Relaxed surfaces of HoNi4As2 (P42/mnm)

Miller indices refer to the conventional cell with roughly a = 7.2 Å, c = 3.7 Å. A slab's termination, or an adsorbate's site, needn't be the most stable one. Unless it was free, the lattice is the bulk crystal's, which may come from another functional.

A (221) slab (32 As, 16 Ho and 64 Ni atoms), relaxed in RPBE:
112
Lattice="10.5499 0 0 0.4305 18.0176 0 0 0 23.8889" pbc="T T F"
As 7.002 15.792 7.732
As 1.46 6.731 7.762
Ho 10.826 17.915 7.897
As 0.313 2.714 8.545
As 2.939 16.876 8.532
As 8.003 7.791 8.667
Ni 2.283 8.75 8.739
As 5.783 11.803 8.657
Ni 9.208 15.496 8.664
Ni 7.903 17.817 8.671
Ni 1.835 4.613 8.815
Ho 9.487 5.276 8.843
Ni 3.602 6.402 8.755
Ni 10.394 8.113 8.828
Ni 7.341 13.679 8.783
Ho 4.392 14.365 8.824
Ni 5.381 17.212 8.774
Ni 8.539 2.118 8.872
Ni 6.289 6.135 8.948
Ni 3.467 11.195 8.933
Ni 1.203 15.205 8.859
Ni 5.968 1.776 9.199
As 6.953 3.887 9.233
Ni 0.894 10.819 9.229
As 1.886 12.927 9.215
Ni 10.116 13.18 9.179
Ni 4.641 4.141 9.25
Ho 2.785 1.564 9.685
Ho 8.24 10.55 9.659
As 4.267 8.33 9.862
As 9.562 17.219 10.25
Ni 10.213 1.328 10.567
Ni 6.495 8.034 10.58
Ni 5.172 10.4 10.586
Ni 1.406 17.024 10.566
As 10.675 9.343 10.832
As 8.474 13.246 10.831
Ho 7.038 15.807 10.802
As 5.174 0.337 10.854
Ni 0.62 3.666 10.891
As 2.982 4.253 10.858
Ho 1.616 6.828 10.899
Ni 8.996 7.595 10.93
Ni 2.619 9.869 10.946
Ni 6.116 12.763 10.909
Ni 10.245 15.02 10.932
Ni 3.91 16.631 10.865
Ni 7.61 0.927 10.954
Ni 4.729 6.118 10.967
Ni 2.229 14.588 11.146
Ni 8.544 3.312 11.155
Ni 7.297 5.579 11.197
Ni 3.514 12.348 11.188
As 9.633 5.378 11.727
As 4.553 14.44 11.737
Ho 0.434 12.086 11.932
Ho 5.487 3.089 11.957
As 1.368 0.736 12.152
As 6.838 9.798 12.162
Ni 3.691 0.588 12.743
Ni 2.407 2.828 12.701
Ni 9.173 9.596 12.692
Ni 7.927 11.864 12.734
Ni 3.301 5.307 12.943
Ni 1.192 9.058 12.921
Ni 8.86 14.249 12.935
Ni 6.226 0.156 12.957
Ni 10.355 2.413 12.98
Ni 7.475 7.581 12.959
Ho 4.304 8.347 12.989
As 2.939 10.922 13.031
Ni 5.301 11.51 12.998
As 0.747 14.839 13.035
Ni 2.441 16.562 13.024
As 7.997 1.929 13.058
As 5.795 5.833 13.056
Ho 9.864 17.386 13.087
Ni 0.749 4.775 13.303
Ni 9.975 7.142 13.309
Ni 6.258 13.848 13.322
Ni 4.945 16.169 13.323
As 7.339 15.974 13.639
As 1.653 6.846 14.027
Ho 8.23 4.626 14.23
Ho 3.136 13.612 14.204
Ni 1.28 11.035 14.639
Ni 6.355 1.996 14.71
As 4.035 2.249 14.674
Ni 5.026 4.357 14.66
As 9.518 11.289 14.656
Ni 10.503 13.4 14.69
Ni 10.181 9.041 14.941
Ni 2.454 3.981 14.955
Ho 6.983 9.9 15.046
Ni 7.931 13.058 15.017
Ni 5.148 17.989 15.03
Ho 1.528 0.81 15.065
Ni 9.129 1.497 15.106
Ni 3.638 6.425 15.15
Ni 6.077 7.063 15.061
Ni 2.319 8.774 15.134
Ni 4.086 10.563 15.074
Ni 0.97 15.982 15.115
As 0.138 3.372 15.232
As 8.468 7.385 15.222
Ni 8.999 15.377 15.217
Ni 7.693 17.698 15.225
As 5.607 12.462 15.344
As 3.412 16.318 15.357
Ho 6.075 15.279 15.992
As 4.461 8.445 16.126
As 9.899 17.402 16.157

A (221) slab with H added as an adsorbate (32 As, 1 H, 16 Ho and 64 Ni atoms), relaxed in RPBE with the first 63 atoms held:
113
Lattice="10.5499 0 0 0.4305 18.0176 0 0 0 23.8889" pbc="T T F"
As 1.46 6.731 6.512
As 7.002 15.792 6.482
Ho 10.826 17.915 6.647
As 0.313 2.714 7.295
As 2.939 16.876 7.282
As 8.003 7.791 7.417
As 5.783 11.803 7.407
Ni 9.208 15.496 7.414
Ni 7.903 17.817 7.421
Ni 3.602 6.402 7.505
Ni 2.283 8.75 7.489
Ni 7.341 13.679 7.533
Ni 5.381 17.212 7.524
Ni 8.539 2.118 7.622
Ni 1.835 4.613 7.565
Ho 9.487 5.276 7.593
Ni 10.394 8.113 7.578
Ho 4.392 14.365 7.574
Ni 1.203 15.205 7.609
Ni 6.289 6.135 7.698
Ni 3.467 11.195 7.683
Ni 5.968 1.776 7.949
Ni 10.116 13.18 7.929
As 6.953 3.887 7.983
Ni 4.641 4.141 8
Ni 0.894 10.819 7.979
As 1.886 12.927 7.965
Ho 2.785 1.564 8.435
Ho 8.24 10.55 8.409
As 4.267 8.33 8.612
As 9.562 17.219 9
Ni 10.213 1.328 9.317
Ni 6.495 8.034 9.33
Ni 5.172 10.4 9.336
Ni 1.406 17.024 9.316
As 5.174 0.337 9.604
Ni 0.62 3.666 9.641
As 2.982 4.253 9.608
Ho 1.616 6.828 9.649
As 10.675 9.343 9.582
As 8.474 13.246 9.581
Ho 7.038 15.807 9.552
Ni 3.91 16.631 9.615
Ni 7.61 0.927 9.704
Ni 4.729 6.118 9.717
Ni 8.996 7.595 9.68
Ni 2.619 9.869 9.696
Ni 6.116 12.763 9.659
Ni 10.245 15.02 9.682
Ni 8.544 3.312 9.905
Ni 7.297 5.579 9.947
Ni 3.514 12.348 9.938
Ni 2.229 14.588 9.896
As 9.633 5.378 10.477
As 4.553 14.44 10.487
Ho 5.487 3.089 10.707
Ho 0.434 12.086 10.682
As 1.368 0.736 10.902
As 6.838 9.798 10.912
Ni 9.173 9.596 11.442
Ni 3.691 0.588 11.493
Ni 2.407 2.828 11.451
Ni 7.927 11.864 11.484
Ni 6.229 0.143 11.706
Ni 10.357 2.413 11.728
Ni 3.3 5.307 11.692
Ni 7.474 7.581 11.71
Ho 4.303 8.343 11.737
Ni 1.194 9.053 11.669
Ni 5.292 11.502 11.737
Ni 8.859 14.245 11.679
As 7.997 1.929 11.805
As 5.796 5.831 11.805
As 2.937 10.919 11.775
As 0.734 14.844 11.788
Ni 2.446 16.559 11.765
Ho 9.857 17.388 11.841
Ni 0.748 4.774 12.054
Ni 9.972 7.137 12.057
Ni 6.262 13.838 12.066
Ni 4.95 16.163 12.074
As 7.351 15.963 12.401
As 1.651 6.843 12.776
Ho 3.12 13.608 12.949
Ho 8.228 4.628 12.979
As 4.037 2.243 13.421
Ni 5.025 4.354 13.407
Ni 1.282 11.027 13.39
As 9.516 11.273 13.374
Ni 10.522 13.379 13.426
Ni 6.356 1.99 13.455
Ni 2.456 3.978 13.704
Ni 10.184 9.031 13.687
Ho 1.531 0.811 13.816
Ni 6.075 7.054 13.812
Ho 6.98 9.891 13.796
Ni 4.072 10.551 13.816
Ni 7.933 13.038 13.827
Ni 0.973 16.008 13.845
Ni 5.15 17.982 13.774
Ni 9.131 1.498 13.853
Ni 3.635 6.42 13.901
Ni 2.314 8.768 13.886
As 0.138 3.372 13.981
As 8.465 7.38 13.974
Ni 7.7 17.692 13.974
As 5.586 12.441 14.06
Ni 9.003 15.361 14.068
As 3.413 16.315 14.102
Ho 6.076 15.239 14.738
As 4.46 8.441 14.872
As 9.911 17.415 14.907
H 8.197 14.19 14.972

A (221) slab with H added as an adsorbate (32 As, 1 H, 16 Ho and 64 Ni atoms), relaxed in RPBE with the first 63 atoms held:
113
Lattice="10.5499 0 0 0.4305 18.0176 0 0 0 23.8889" pbc="T T F"
As 1.46 6.731 6.512
As 7.002 15.792 6.482
Ho 10.826 17.915 6.647
As 0.313 2.714 7.295
As 2.939 16.876 7.282
As 8.003 7.791 7.417
As 5.783 11.803 7.407
Ni 9.208 15.496 7.414
Ni 7.903 17.817 7.421
Ni 3.602 6.402 7.505
Ni 2.283 8.75 7.489
Ni 7.341 13.679 7.533
Ni 5.381 17.212 7.524
Ni 8.539 2.118 7.622
Ni 1.835 4.613 7.565
Ho 9.487 5.276 7.593
Ni 10.394 8.113 7.578
Ho 4.392 14.365 7.574
Ni 1.203 15.205 7.609
Ni 6.289 6.135 7.698
Ni 3.467 11.195 7.683
Ni 5.968 1.776 7.949
Ni 10.116 13.18 7.929
As 6.953 3.887 7.983
Ni 4.641 4.141 8
Ni 0.894 10.819 7.979
As 1.886 12.927 7.965
Ho 2.785 1.564 8.435
Ho 8.24 10.55 8.409
As 4.267 8.33 8.612
As 9.562 17.219 9
Ni 10.213 1.328 9.317
Ni 6.495 8.034 9.33
Ni 5.172 10.4 9.336
Ni 1.406 17.024 9.316
As 5.174 0.337 9.604
Ni 0.62 3.666 9.641
As 2.982 4.253 9.608
Ho 1.616 6.828 9.649
As 10.675 9.343 9.582
As 8.474 13.246 9.581
Ho 7.038 15.807 9.552
Ni 3.91 16.631 9.615
Ni 7.61 0.927 9.704
Ni 4.729 6.118 9.717
Ni 8.996 7.595 9.68
Ni 2.619 9.869 9.696
Ni 6.116 12.763 9.659
Ni 10.245 15.02 9.682
Ni 8.544 3.312 9.905
Ni 7.297 5.579 9.947
Ni 3.514 12.348 9.938
Ni 2.229 14.588 9.896
As 9.633 5.378 10.477
As 4.553 14.44 10.487
Ho 5.487 3.089 10.707
Ho 0.434 12.086 10.682
As 1.368 0.736 10.902
As 6.838 9.798 10.912
Ni 9.173 9.596 11.442
Ni 3.691 0.588 11.493
Ni 2.407 2.828 11.451
Ni 7.927 11.864 11.484
Ni 6.229 0.147 11.706
Ni 10.356 2.415 11.729
Ni 3.3 5.309 11.692
Ni 7.474 7.583 11.71
Ho 4.303 8.346 11.736
Ni 1.197 9.055 11.667
Ni 5.298 11.506 11.742
Ni 8.846 14.255 11.67
As 7.996 1.93 11.804
As 5.795 5.834 11.805
As 2.941 10.921 11.78
As 0.728 14.828 11.808
Ni 2.442 16.552 11.763
Ho 9.865 17.39 11.837
Ni 0.752 4.777 12.052
Ni 9.971 7.137 12.055
Ni 6.266 13.841 12.072
Ni 4.948 16.166 12.073
As 7.342 15.967 12.398
As 1.65 6.852 12.777
Ho 3.129 13.612 12.948
Ho 8.227 4.629 12.98
As 9.522 11.246 13.346
As 4.039 2.248 13.42
Ni 5.026 4.358 13.408
Ni 1.284 11.036 13.39
Ni 6.358 1.99 13.458
Ni 10.475 13.392 13.491
Ni 2.457 3.98 13.704
Ni 10.199 9.015 13.691
Ho 1.535 0.819 13.813
Ni 6.075 7.058 13.813
Ho 6.979 9.897 13.797
Ni 4.087 10.567 13.823
Ni 7.943 13.04 13.821
Ni 5.149 17.986 13.777
Ni 9.124 1.514 13.853
Ni 3.635 6.428 13.9
Ni 2.323 8.779 13.883
Ni 0.981 16.032 13.857
As 0.139 3.378 13.98
As 8.464 7.382 13.974
Ni 8.985 15.401 14.04
Ni 7.701 17.691 13.975
As 5.609 12.469 14.081
As 3.413 16.32 14.102
H 9.179 13.849 14.643
Ho 6.058 15.284 14.746
As 4.464 8.448 14.872
As 9.909 17.435 14.909

A (221) slab with H added as an adsorbate (32 As, 1 H, 16 Ho and 64 Ni atoms), relaxed in RPBE with the first 63 atoms held:
113
Lattice="10.5499 0 0 0.4305 18.0176 0 0 0 23.8889" pbc="T T F"
As 1.46 6.731 6.512
As 7.002 15.792 6.482
Ho 10.826 17.915 6.647
As 0.313 2.714 7.295
As 2.939 16.876 7.282
As 8.003 7.791 7.417
As 5.783 11.803 7.407
Ni 9.208 15.496 7.414
Ni 7.903 17.817 7.421
Ni 3.602 6.402 7.505
Ni 2.283 8.75 7.489
Ni 7.341 13.679 7.533
Ni 5.381 17.212 7.524
Ni 8.539 2.118 7.622
Ni 1.835 4.613 7.565
Ho 9.487 5.276 7.593
Ni 10.394 8.113 7.578
Ho 4.392 14.365 7.574
Ni 1.203 15.205 7.609
Ni 6.289 6.135 7.698
Ni 3.467 11.195 7.683
Ni 5.968 1.776 7.949
Ni 10.116 13.18 7.929
As 6.953 3.887 7.983
Ni 4.641 4.141 8
Ni 0.894 10.819 7.979
As 1.886 12.927 7.965
Ho 2.785 1.564 8.435
Ho 8.24 10.55 8.409
As 4.267 8.33 8.612
As 9.562 17.219 9
Ni 10.213 1.328 9.317
Ni 6.495 8.034 9.33
Ni 5.172 10.4 9.336
Ni 1.406 17.024 9.316
As 5.174 0.337 9.604
Ni 0.62 3.666 9.641
As 2.982 4.253 9.608
Ho 1.616 6.828 9.649
As 10.675 9.343 9.582
As 8.474 13.246 9.581
Ho 7.038 15.807 9.552
Ni 3.91 16.631 9.615
Ni 7.61 0.927 9.704
Ni 4.729 6.118 9.717
Ni 8.996 7.595 9.68
Ni 2.619 9.869 9.696
Ni 6.116 12.763 9.659
Ni 10.245 15.02 9.682
Ni 8.544 3.312 9.905
Ni 7.297 5.579 9.947
Ni 3.514 12.348 9.938
Ni 2.229 14.588 9.896
As 9.633 5.378 10.477
As 4.553 14.44 10.487
Ho 5.487 3.089 10.707
Ho 0.434 12.086 10.682
As 1.368 0.736 10.902
As 6.838 9.798 10.912
Ni 9.173 9.596 11.442
Ni 3.691 0.588 11.493
Ni 2.407 2.828 11.451
Ni 7.927 11.864 11.484
Ni 6.224 0.211 11.733
Ni 10.348 2.415 11.723
Ni 3.351 5.278 11.715
Ni 7.473 7.575 11.702
Ho 4.309 8.349 11.737
Ni 1.195 9.059 11.67
Ni 5.302 11.515 11.748
Ni 8.855 14.254 11.684
As 7.991 1.922 11.814
As 5.784 5.83 11.815
As 2.942 10.923 11.781
As 0.746 14.842 11.782
Ni 2.443 16.56 11.776
Ho 9.864 17.389 11.837
Ni 0.76 4.776 12.042
Ni 9.986 7.145 12.055
Ni 6.261 13.854 12.071
Ni 4.946 16.174 12.068
As 7.334 15.995 12.386
As 1.674 6.839 12.765
Ho 8.226 4.622 12.982
Ho 3.137 13.615 12.953
As 4.003 2.234 13.391
Ni 1.283 11.037 13.388
As 9.52 11.291 13.407
Ni 10.5 13.404 13.437
Ni 6.363 2.05 13.534
Ni 5.077 4.34 13.489
Ni 2.464 3.982 13.703
Ni 10.187 9.045 13.689
Ho 1.513 0.796 13.823
Ni 6.085 7.079 13.813
Ho 6.984 9.906 13.794
Ni 4.087 10.567 13.824
Ni 7.932 13.061 13.764
Ni 5.145 17.997 13.774
Ni 9.149 1.496 13.858
Ni 3.652 6.427 13.91
Ni 2.323 8.772 13.88
Ni 0.971 15.977 13.867
As 0.15 3.377 13.97
As 8.476 7.391 13.958
Ni 8.994 15.384 13.961
Ni 7.7 17.71 13.98
H 6.454 3.615 14.118
As 5.608 12.467 14.095
As 3.419 16.317 14.109
Ho 6.084 15.281 14.74
As 4.464 8.452 14.876
As 9.901 17.401 14.911

A (221) slab with CH3 added as an adsorbate (32 As, 1 C, 3 H, 16 Ho and 64 Ni atoms), relaxed in RPBE with the first 63 atoms held:
116
Lattice="10.5499 0 0 0.4305 18.0176 0 0 0 23.8889" pbc="T T F"
As 1.46 6.731 6.512
As 7.002 15.792 6.482
Ho 10.826 17.915 6.647
As 0.313 2.714 7.295
As 2.939 16.876 7.282
As 8.003 7.791 7.417
As 5.783 11.803 7.407
Ni 9.208 15.496 7.414
Ni 7.903 17.817 7.421
Ni 3.602 6.402 7.505
Ni 2.283 8.75 7.489
Ni 7.341 13.679 7.533
Ni 5.381 17.212 7.524
Ni 8.539 2.118 7.622
Ni 1.835 4.613 7.565
Ho 9.487 5.276 7.593
Ni 10.394 8.113 7.578
Ho 4.392 14.365 7.574
Ni 1.203 15.205 7.609
Ni 6.289 6.135 7.698
Ni 3.467 11.195 7.683
Ni 5.968 1.776 7.949
Ni 10.116 13.18 7.929
As 6.953 3.887 7.983
Ni 4.641 4.141 8
Ni 0.894 10.819 7.979
As 1.886 12.927 7.965
Ho 2.785 1.564 8.435
Ho 8.24 10.55 8.409
As 4.267 8.33 8.612
As 9.562 17.219 9
Ni 10.213 1.328 9.317
Ni 6.495 8.034 9.33
Ni 5.172 10.4 9.336
Ni 1.406 17.024 9.316
As 5.174 0.337 9.604
Ni 0.62 3.666 9.641
As 2.982 4.253 9.608
Ho 1.616 6.828 9.649
As 10.675 9.343 9.582
As 8.474 13.246 9.581
Ho 7.038 15.807 9.552
Ni 3.91 16.631 9.615
Ni 7.61 0.927 9.704
Ni 4.729 6.118 9.717
Ni 8.996 7.595 9.68
Ni 2.619 9.869 9.696
Ni 6.116 12.763 9.659
Ni 10.245 15.02 9.682
Ni 8.544 3.312 9.905
Ni 7.297 5.579 9.947
Ni 3.514 12.348 9.938
Ni 2.229 14.588 9.896
As 9.633 5.378 10.477
As 4.553 14.44 10.487
Ho 5.487 3.089 10.707
Ho 0.434 12.086 10.682
As 1.368 0.736 10.902
As 6.838 9.798 10.912
Ni 9.173 9.596 11.442
Ni 3.691 0.588 11.493
Ni 2.407 2.828 11.451
Ni 7.927 11.864 11.484
Ni 10.348 2.415 11.719
Ni 3.37 5.263 11.728
Ni 7.475 7.574 11.699
Ho 4.309 8.348 11.735
Ni 1.193 9.058 11.67
Ni 5.302 11.516 11.749
Ni 8.851 14.257 11.684
Ni 6.221 0.242 11.75
As 7.989 1.923 11.819
As 5.783 5.824 11.82
As 2.942 10.923 11.78
As 0.745 14.841 11.782
Ni 2.442 16.558 11.775
Ho 9.866 17.388 11.837
Ni 0.752 4.772 12.044
Ni 9.983 7.141 12.056
Ni 6.263 13.858 12.069
Ni 4.942 16.174 12.068
As 7.33 16.006 12.381
As 1.678 6.835 12.755
Ho 8.199 4.607 13.002
Ho 3.136 13.614 12.951
As 4.002 2.23 13.366
Ni 1.282 11.035 13.387
As 9.519 11.291 13.407
Ni 10.498 13.403 13.436
Ni 5.108 4.339 13.529
Ni 6.383 2.084 13.572
Ni 2.459 3.977 13.7
Ni 10.185 9.044 13.689
Ho 1.516 0.79 13.82
Ni 9.182 1.47 13.843
Ni 6.075 7.119 13.796
Ho 6.982 9.909 13.792
Ni 4.082 10.568 13.824
Ni 7.929 13.06 13.764
Ni 5.14 17.993 13.773
Ni 3.651 6.437 13.908
Ni 2.317 8.769 13.878
Ni 0.971 15.971 13.867
As 0.151 3.375 13.967
As 8.475 7.391 13.956
Ni 8.989 15.382 13.958
Ni 7.707 17.708 13.982
As 5.605 12.468 14.094
As 3.419 16.314 14.111
Ho 6.085 15.278 14.737
As 4.453 8.461 14.889
As 9.905 17.388 14.922
C 6.502 3.657 14.986
H 7.43 4.189 15.292
H 6.531 2.692 15.544
H 5.671 4.225 15.476

A (221) slab with CH3 added as an adsorbate (32 As, 1 C, 3 H, 16 Ho and 64 Ni atoms), relaxed in RPBE with the first 63 atoms held:
116
Lattice="10.5499 0 0 0.4305 18.0176 0 0 0 23.8889" pbc="T T F"
As 1.46 6.731 6.512
As 7.002 15.792 6.482
Ho 10.826 17.915 6.647
As 0.313 2.714 7.295
As 2.939 16.876 7.282
As 8.003 7.791 7.417
As 5.783 11.803 7.407
Ni 9.208 15.496 7.414
Ni 7.903 17.817 7.421
Ni 3.602 6.402 7.505
Ni 2.283 8.75 7.489
Ni 7.341 13.679 7.533
Ni 5.381 17.212 7.524
Ni 8.539 2.118 7.622
Ni 1.835 4.613 7.565
Ho 9.487 5.276 7.593
Ni 10.394 8.113 7.578
Ho 4.392 14.365 7.574
Ni 1.203 15.205 7.609
Ni 6.289 6.135 7.698
Ni 3.467 11.195 7.683
Ni 5.968 1.776 7.949
Ni 10.116 13.18 7.929
As 6.953 3.887 7.983
Ni 4.641 4.141 8
Ni 0.894 10.819 7.979
As 1.886 12.927 7.965
Ho 2.785 1.564 8.435
Ho 8.24 10.55 8.409
As 4.267 8.33 8.612
As 9.562 17.219 9
Ni 10.213 1.328 9.317
Ni 6.495 8.034 9.33
Ni 5.172 10.4 9.336
Ni 1.406 17.024 9.316
As 5.174 0.337 9.604
Ni 0.62 3.666 9.641
As 2.982 4.253 9.608
Ho 1.616 6.828 9.649
As 10.675 9.343 9.582
As 8.474 13.246 9.581
Ho 7.038 15.807 9.552
Ni 3.91 16.631 9.615
Ni 7.61 0.927 9.704
Ni 4.729 6.118 9.717
Ni 8.996 7.595 9.68
Ni 2.619 9.869 9.696
Ni 6.116 12.763 9.659
Ni 10.245 15.02 9.682
Ni 8.544 3.312 9.905
Ni 7.297 5.579 9.947
Ni 3.514 12.348 9.938
Ni 2.229 14.588 9.896
As 9.633 5.378 10.477
As 4.553 14.44 10.487
Ho 5.487 3.089 10.707
Ho 0.434 12.086 10.682
As 1.368 0.736 10.902
As 6.838 9.798 10.912
Ni 9.173 9.596 11.442
Ni 3.691 0.588 11.493
Ni 2.407 2.828 11.451
Ni 7.927 11.864 11.484
Ni 6.223 0.168 11.704
Ni 10.358 2.417 11.723
Ni 3.295 5.313 11.691
Ni 7.474 7.583 11.709
Ho 4.304 8.347 11.737
Ni 1.191 9.058 11.671
Ni 5.299 11.512 11.746
Ni 8.838 14.265 11.683
Ni 2.42 16.556 11.745
As 8 1.922 11.802
As 5.795 5.837 11.803
As 2.936 10.916 11.781
As 0.74 14.828 11.771
Ho 9.844 17.378 11.848
Ni 0.747 4.776 12.053
Ni 9.973 7.142 12.059
Ni 6.259 13.856 12.061
Ni 4.931 16.184 12.073
As 7.322 16.007 12.414
As 1.65 6.85 12.776
Ho 3.126 13.597 12.943
Ho 8.223 4.624 12.976
Ni 6.35 2.05 13.421
As 4.023 2.236 13.367
Ni 5.009 4.359 13.401
Ni 1.273 11.038 13.385
As 9.511 11.293 13.409
Ni 10.489 13.407 13.436
Ni 2.451 3.976 13.699
Ni 10.178 9.043 13.69
Ho 1.515 0.816 13.804
Ni 9.137 1.5 13.836
Ni 6.075 7.058 13.812
Ho 6.98 9.897 13.797
Ni 4.088 10.558 13.82
Ni 7.923 13.064 13.759
Ni 0.947 15.957 13.843
Ni 3.634 6.428 13.898
Ni 2.316 8.777 13.885
Ni 5.18 17.977 13.926
As 0.134 3.378 13.985
As 8.466 7.384 13.971
Ni 8.987 15.386 13.971
As 3.361 16.312 14.038
As 5.602 12.458 14.083
Ni 7.674 17.718 14.078
Ho 6.008 15.302 14.74
As 4.46 8.444 14.876
As 9.938 17.41 14.891
C 6.126 17.782 15.79
H 6.711 0.124 16.071
H 5.017 0.544 16.175
H 5.941 16.924 16.492
